Relaxed structures: P31c Si3N4(10-10) on P21/m Bi2In4S9(100)

3 cells of Si3N4(10-10) on 2 of Bi2In4S9(100), with [1-210] along [010]; the film is strained by +1.4% and −3.5% in the plane and +0.7% along its normal. The learned potential PET-MAD placed the film on the substrate, for up to three pairs of terminations. DFT then relaxed up to 6 Å on each side of the interface, with the rest of the substrate held and the rest of the film rigid, and the same atoms of each slab alone.

The strained slab of P31c Si3N4(10-10) alone (144 N and 108 Si atoms), relaxed in r2SCAN+rVV10:
252
Lattice="7.8496 0 0 0 16.2439 0 0 0 33.6" pbc="T T F"
N 0.699 4.93 6.511
N 0.698 10.345 6.51
N 0.699 15.76 6.51
N 3.506 0.094 6.682
N 3.506 5.509 6.682
N 3.505 10.924 6.682
N 6.184 1.335 7.122
N 6.184 6.749 7.122
N 6.184 12.164 7.122
Si 2.194 4.734 7.211
Si 2.193 10.149 7.211
Si 2.194 15.564 7.21
Si 7.571 0.429 7.411
Si 7.57 5.843 7.411
Si 7.57 11.258 7.411
Si 4.764 0.327 7.716
Si 4.764 5.742 7.716
Si 4.764 11.156 7.716
Si 5.809 2.648 8.388
Si 5.809 8.062 8.388
Si 5.809 13.477 8.387
N 4.992 4.188 8.621
N 4.992 9.602 8.62
N 4.992 15.017 8.62
N 2.174 3.87 8.746
N 2.175 9.285 8.746
N 2.175 14.7 8.746
N 4.615 1.549 8.941
N 4.615 6.963 8.941
N 4.614 12.379 8.941
N 7.794 0.102 9.072
N 7.794 5.516 9.072
N 7.794 10.931 9.072
N 7.304 2.752 9.292
N 7.305 8.167 9.292
N 7.305 13.581 9.292
Si 0.618 4.003 9.549
Si 0.618 9.418 9.549
Si 0.618 14.833 9.549
Si 3.608 3.984 9.795
Si 3.609 9.399 9.795
Si 3.609 14.814 9.795
Si 7.459 1.298 10.232
Si 7.459 6.713 10.232
Si 7.459 12.128 10.232
Si 4.465 1.294 10.589
Si 4.465 6.708 10.589
Si 4.465 12.123 10.589
N 3.36 0.013 10.794
N 3.36 5.428 10.794
N 3.36 10.842 10.794
N 3.838 2.82 11.093
N 3.838 8.234 11.093
N 3.838 13.649 11.093
N 6.071 1.003 11.194
N 0.972 4.207 11.232
N 6.071 6.418 11.194
N 0.972 9.622 11.232
N 6.071 11.832 11.194
N 0.973 15.036 11.232
N 0.907 1.506 11.336
N 0.907 6.92 11.336
N 0.907 12.335 11.336
Si 1.9 0.16 11.704
Si 1.9 5.575 11.704
Si 1.9 10.99 11.704
Si 0.839 2.91 12.322
Si 0.839 8.325 12.322
Si 0.839 13.739 12.322
Si 3.806 2.946 12.83
Si 3.806 8.361 12.83
Si 3.806 13.775 12.83
Si 6.307 1.329 12.859
Si 6.307 6.744 12.859
Si 6.307 12.158 12.859
N 7.142 2.825 13.109
N 7.142 8.24 13.109
N 7.142 13.655 13.109
N 2.176 0.241 13.424
N 4.664 1.567 13.392
N 2.173 2.947 13.423
N 2.176 5.656 13.424
N 4.664 6.981 13.392
N 2.173 8.362 13.423
N 2.176 11.071 13.424
N 4.664 12.396 13.392
N 2.173 13.777 13.423
N 4.664 4.275 13.451
N 4.664 9.69 13.451
N 4.664 15.105 13.451
N 7.144 0.115 13.742
N 7.144 5.529 13.742
N 7.144 10.944 13.742
Si 3.807 0.239 14.019
Si 6.304 4.037 13.995
Si 3.807 5.654 14.019
Si 6.304 9.451 13.995
Si 3.807 11.068 14.019
Si 6.304 14.866 13.995
Si 0.834 0.237 14.532
Si 0.834 5.651 14.532
Si 0.834 11.066 14.532
Si 1.874 2.948 15.132
Si 1.874 8.363 15.132
Si 1.874 13.777 15.132
N 0.953 1.572 15.578
N 0.894 4.275 15.552
N 0.953 6.987 15.578
N 0.894 9.689 15.552
N 0.953 12.401 15.578
N 0.894 15.104 15.552
N 3.884 0.116 15.744
N 6.099 3.702 15.676
N 3.884 5.53 15.744
N 6.099 9.117 15.676
N 3.884 10.945 15.744
N 6.099 14.532 15.676
N 3.337 2.824 16.054
N 3.337 8.239 16.054
N 3.337 13.653 16.054
Si 4.53 4.035 16.33
Si 4.53 9.449 16.33
Si 4.53 14.864 16.33
Si 7.455 4.034 16.695
Si 7.455 9.448 16.695
Si 7.455 14.863 16.695
Si 3.526 1.329 16.908
Si 3.526 6.744 16.908
Si 3.526 12.158 16.908
Si 0.606 1.325 17.267
Si 0.606 6.739 17.267
Si 0.606 12.154 17.267
N 7.263 0.115 17.548
N 7.263 5.53 17.548
N 7.263 10.944 17.548
N 2.172 0.996 17.93
N 7.814 2.82 17.858
N 2.172 6.41 17.93
N 7.814 8.235 17.858
N 2.172 11.825 17.93
N 7.814 13.65 17.858
N 4.876 4.28 18.019
N 4.876 9.695 18.019
N 4.876 15.109 18.019
N 4.817 1.567 18.05
N 4.817 6.981 18.05
N 4.817 12.396 18.05
Si 5.798 0.24 18.466
Si 5.798 5.655 18.466
Si 5.798 11.069 18.466
Si 4.755 2.946 19.067
Si 4.755 8.361 19.067
Si 4.755 13.775 19.067
Si 2.382 1.329 19.611
Si 7.731 2.946 19.581
Si 2.382 6.744 19.611
Si 7.731 8.361 19.581
Si 2.382 12.158 19.611
Si 7.731 13.775 19.581
N 3.217 2.825 19.86
N 3.217 8.24 19.86
N 3.217 13.655 19.86
N 0.739 1.567 20.143
N 0.739 6.981 20.143
N 0.739 12.396 20.143
N 6.101 0.241 20.176
N 6.098 2.947 20.174
N 0.739 4.275 20.203
N 6.101 5.656 20.176
N 6.098 8.362 20.174
N 0.739 9.69 20.203
N 6.101 11.071 20.176
N 6.098 13.777 20.174
N 0.739 15.105 20.203
N 3.22 0.115 20.494
N 3.22 5.529 20.494
N 3.22 10.944 20.494
Si 2.379 4.037 20.747
Si 2.379 9.451 20.747
Si 2.379 14.866 20.747
Si 7.732 0.239 20.771
Si 7.732 5.654 20.771
Si 7.732 11.068 20.771
Si 4.759 0.237 21.284
Si 4.759 5.651 21.284
Si 4.759 11.066 21.284
Si 5.826 2.893 21.893
Si 5.826 8.307 21.893
Si 5.826 13.722 21.893
N 4.836 4.239 22.261
N 4.836 9.654 22.261
N 4.836 15.069 22.261
N 4.89 1.531 22.365
N 2.148 3.709 22.407
N 4.89 6.945 22.365
N 2.148 9.124 22.407
N 4.89 12.36 22.365
N 2.148 14.539 22.407
N 7.767 0.124 22.506
N 7.767 5.538 22.506
N 7.767 10.953 22.506
N 7.285 2.735 22.798
N 7.285 8.15 22.798
N 7.285 13.564 22.798
Si 0.541 4.013 23.012
Si 0.541 9.428 23.012
Si 0.541 14.842 23.012
Si 3.54 4.027 23.362
Si 3.54 9.442 23.362
Si 3.54 14.857 23.362
Si 7.535 1.295 23.802
Si 7.535 6.71 23.802
Si 7.535 12.124 23.802
Si 4.539 1.318 24.05
Si 4.539 6.732 24.05
Si 4.539 12.147 24.05
N 3.371 0.067 24.291
N 3.371 5.482 24.291
N 3.371 10.896 24.291
N 3.875 2.836 24.523
N 3.875 8.251 24.523
N 3.875 13.665 24.523
N 0.698 4.264 24.657
N 0.698 9.679 24.657
N 0.698 15.094 24.657
N 6.098 1.173 24.843
N 6.098 6.588 24.843
N 6.098 12.002 24.843
N 1.069 1.499 24.973
N 1.069 6.914 24.973
N 1.069 12.329 24.973
Si 1.883 5.372 25.202
Si 1.883 10.787 25.202
Si 1.883 16.201 25.202
Si 0.836 3.048 25.889
Si 0.836 8.463 25.889
Si 0.836 13.877 25.889
Si 3.642 3.146 26.184
Si 3.642 8.561 26.184
Si 3.642 13.975 26.184
Si 6.108 2.022 26.391
Si 6.108 7.437 26.391
Si 6.108 12.852 26.391
N 2.262 4.061 26.485
N 2.262 9.475 26.485
N 2.262 14.89 26.485
N 7.412 2.828 26.904
N 7.412 8.243 26.904
N 7.412 13.657 26.904
N 4.605 2.218 27.086
N 4.605 7.632 27.086
N 4.605 13.047 27.086
